Relaxed structures from a DFT study of the aqueous cleavage of the Si-Si bond of SiH(GeH3)2-SiH3 (a cluster model of SiGe) by HF2⁻; 3 further explicit waters

They can include metastable forms and fragments. Learned potentials proposed many of the starting structures.

The reactants' complex (2 F, 2 Ge, 17 H, 3 O and 2 Si atoms, charge -1, singlet), relaxed in B3LYP-D4 in a continuum of water:
26
pbc="F F F"
Ge -1.928 -1.554 1.122
Si 0.022 -1.232 -0.224
Ge 1.952 -1.245 1.19
Si 0.19 -2.937 -1.821
F -2.112 2.165 -1.724
F -2.339 2.09 0.548
O -0.051 2.03 1.864
O 0.493 2.652 -2.403
O 1.928 2.425 0.005
H -1.969 -3.009 1.639
H -1.915 -0.617 2.347
H -3.221 -1.295 0.322
H -0.065 0.079 -0.916
H 2.334 -2.692 1.569
H 3.163 -0.597 0.483
H 1.686 -0.464 2.494
H -0.993 -2.947 -2.724
H 1.41 -2.774 -2.656
H 0.265 -4.257 -1.14
H 0.023 1.169 2.302
H 1.24 2.235 0.693
H -0.92 2.009 1.389
H -0.439 2.461 -2.16
H 0.994 2.557 -1.563
H -2.227 2.122 -0.612
H 2.478 1.628 -0.024

The products' complex (2 F, 2 Ge, 17 H, 3 O and 2 Si atoms, charge -1, singlet), relaxed in B3LYP-D4 in a continuum of water:
26
pbc="F F F"
Ge -1.62 0.693 1.009
Si -1.572 -0.315 -1.168
Ge 0.165 0.173 -2.746
Si 1.353 3.309 -0.422
F -0.363 -1.597 -0.434
F -2.703 0.82 -1.86
O 0.968 -2.082 3.104
O -1.133 -3.214 1.577
O 2.012 -0.996 0.706
H -2.283 -0.243 2.05
H -2.408 2.026 1.051
H -0.206 0.998 1.555
H -2.472 -1.468 -1.43
H -0.18 1.327 -3.719
H 1.493 0.562 -2.055
H 0.495 -1.062 -3.623
H 1.241 4.453 0.519
H 2.125 3.732 -1.617
H -0.003 2.879 -0.836
H 2.054 2.189 0.249
H 0.207 -2.533 2.677
H -0.89 -2.675 0.79
H 1.168 -1.17 0.231
H 1.417 -1.648 2.346
H 2.082 -0.029 0.728
H -0.947 -4.129 1.32

An intermediate (2 F, 2 Ge, 17 H, 3 O and 2 Si atoms, charge -1, singlet), relaxed in B3LYP-D4 in a continuum of water:
26
pbc="F F F"
Ge -2.307 0.669 0.733
Si -1.055 -0.5 -0.935
Ge -2.373 -2.618 -0.581
Si 0.927 -1.559 -0.286
F 3.504 2.248 -0.284
F -0.073 1.161 -1.337
O 0.942 0.742 2.799
O 1.278 2.32 0.601
O 2.288 1.282 -2.7
H -1.988 0.064 2.124
H -3.831 0.49 0.533
H -2.032 2.188 0.831
H -1.456 -0.443 -2.366
H -2.579 -3.089 0.895
H -1.805 -3.902 -1.273
H -3.836 -2.551 -1.132
H 1.294 -2.604 -1.285
H 2.118 -0.686 -0.107
H 0.697 -2.265 1.007
H 0.714 1.909 -0.106
H 1.536 -0.026 2.819
H 0.049 0.359 2.776
H 1.173 1.734 1.395
H 2.552 2.274 0.132
H 2.856 1.595 -1.972
H 1.404 1.21 -2.28

An intermediate (2 F, 2 Ge, 17 H, 3 O and 2 Si atoms, charge -1, singlet), relaxed in B3LYP-D4 in a continuum of water:
26
pbc="F F F"
Ge -1.882 -1.717 -2.418
Si -1.183 -0.514 -0.47
Ge -0.582 -1.893 1.391
Si 2.211 -1.039 -1.331
F 0.724 3.317 -0.516
F -2.542 0.321 0.05
O 2.268 1.779 0.466
O -1.286 2.694 1.316
O 0.777 1.493 2.724
H -3.414 -1.609 -2.601
H -1.519 -3.209 -2.287
H -1.206 -1.162 -3.688
H -0.264 0.603 -0.76
H -0.564 -3.374 0.965
H 0.81 -1.534 1.947
H -1.613 -1.732 2.531
H 2.141 -0.995 -2.857
H 2.86 -2.418 -1.228
H 0.764 -1.557 -1.147
H 0.569 0.577 2.962
H 2.328 0.917 -0.057
H 1.418 2.632 -0.122
H -0.692 2.973 0.587
H -1.887 2.044 0.915
H 1.812 1.556 1.321
H -0.045 1.848 2.305
